Relaxed point defects in Dy2Tm3Ge4 (P21/c)

Each is one defect in a periodic cell, named by the atoms that it adds and removes. Nearby atoms may have rearranged, and its site needn't be the most stable one. Unless it was free, the lattice is the bulk crystal's, which may come from another functional.

One Tm vacancy (Dy12Ge24Tm17), relaxed in r2SCAN:
53
Lattice="2.8809 7.6591 -6.9416 7.8639 -7.6591 -0.0408 -2.1021 0 -13.8425" pbc="T T T"
Tm 6.044 1.185 -19.378
Tm 2.022 5.14 -18.919
Ge 4.465 3.503 -18.578
Ge 7.495 -1.016 -18.172
Dy 4.642 -1.391 -16.929
Ge 6.896 0.992 -16.459
Ge 2.031 4.06 -16.088
Tm 4.467 2.584 -15.78
Tm 8.491 -1.26 -15.434
Ge 3.021 0.253 -15.098
Ge 6.062 -2.846 -14.755
Dy 0.368 2.398 -14.247
Tm 5.764 0.008 -13.882
Dy 3.221 5.216 -13.472
Dy 3.182 -2.447 -13.44
Ge 5.42 -4.68 -12.985
Ge 5.459 2.83 -12.988
Ge 8.486 -0.254 -12.649
Ge 0.748 -0.323 -12.538
Tm 3.054 1.27 -12.326
Tm 7.083 -2.568 -11.923
Ge 1.619 3.59 -11.654
Ge 4.642 -0.967 -11.271
Dy 6.803 -6.381 -10.944
Dy 6.849 1.381 -10.829
Tm 4.315 -3.857 -10.4
Tm 4.327 3.857 -10.425
Dy 1.794 -1.381 -9.996
Dy 1.84 6.381 -9.881
Ge 4 0.967 -9.554
Ge 7.024 -3.59 -9.171
Tm 1.56 2.568 -8.902
Tm 5.589 -1.27 -8.498
Ge 7.895 0.323 -8.287
Ge 0.156 0.254 -8.175
Ge 3.184 -2.83 -7.837
Ge 3.223 4.68 -7.839
Dy 5.422 -5.216 -7.353
Dy 5.461 2.447 -7.385
Tm 2.878 -0.008 -6.943
Dy 8.275 -2.398 -6.578
Ge 2.581 2.846 -6.07
Ge 5.622 -0.253 -5.727
Tm 0.151 1.26 -5.391
Tm 4.176 -2.584 -5.045
Ge 6.612 -4.06 -4.737
Ge 1.747 -0.992 -4.366
Dy 4.001 1.391 -3.896
Tm 1.44 3.83 -3.471
Ge 1.148 1.016 -2.653
Ge 4.178 -3.503 -2.247
Tm 6.621 -5.14 -1.906
Tm 2.599 -1.185 -1.447

One Dy vacancy (Dy11Ge24Tm18), relaxed in r2SCAN:
53
Lattice="2.8809 7.6591 -6.9416 7.8639 -7.6591 -0.0408 -2.1021 0 -13.8425" pbc="T T T"
Tm 5.858 1.228 -19.276
Tm 2.076 5.049 -18.887
Ge 4.502 3.565 -18.582
Ge 7.392 -1.041 -18.239
Tm 7.199 -3.834 -17.342
Dy 4.62 -1.386 -16.931
Ge 6.771 0.9 -16.484
Ge 2.045 4.096 -16.101
Tm 4.46 2.575 -15.809
Tm 8.576 -1.159 -15.523
Ge 3.004 0.261 -15.083
Ge 6.055 -2.854 -14.766
Dy 0.451 2.452 -14.219
Tm 5.79 -0.029 -13.866
Tm 5.795 -7.579 -13.729
Dy 3.226 -2.458 -13.473
Dy 3.286 5.231 -13.488
Ge 5.481 -4.702 -13.066
Ge 5.485 2.796 -13.018
Ge 8.492 -0.276 -12.67
Ge 0.645 -0.252 -12.59
Tm 3.065 1.243 -12.327
Tm 7.104 -2.619 -11.924
Ge 1.715 3.653 -11.698
Ge 4.649 -1.024 -11.308
Dy 6.862 1.371 -10.842
Tm 4.41 -3.919 -10.44
Tm 4.307 3.83 -10.432
Dy 1.793 -1.373 -10.015
Dy 1.806 6.289 -9.966
Ge 3.972 1.009 -9.532
Ge 7.044 -3.458 -9.112
Tm 1.423 2.519 -9.023
Tm 5.586 -1.2 -8.502
Ge 8.035 0.278 -8.199
Ge 0.238 0.186 -8.032
Ge 3.225 -2.853 -7.887
Ge 3.156 4.787 -7.835
Dy 5.445 -5.215 -7.378
Dy 5.399 2.471 -7.374
Tm 2.876 0.01 -6.954
Dy 8.178 -2.469 -6.579
Ge 2.557 2.848 -6.077
Ge 5.562 -0.266 -5.711
Tm 0.174 1.222 -5.347
Tm 4.158 -2.608 -5.058
Ge 6.576 -4.115 -4.741
Ge 1.789 -0.998 -4.344
Dy 3.937 1.363 -3.895
Ge 1.112 0.999 -2.524
Ge 4.156 -3.558 -2.258
Tm 6.569 -5.077 -1.96
Tm 2.679 -1.256 -1.545
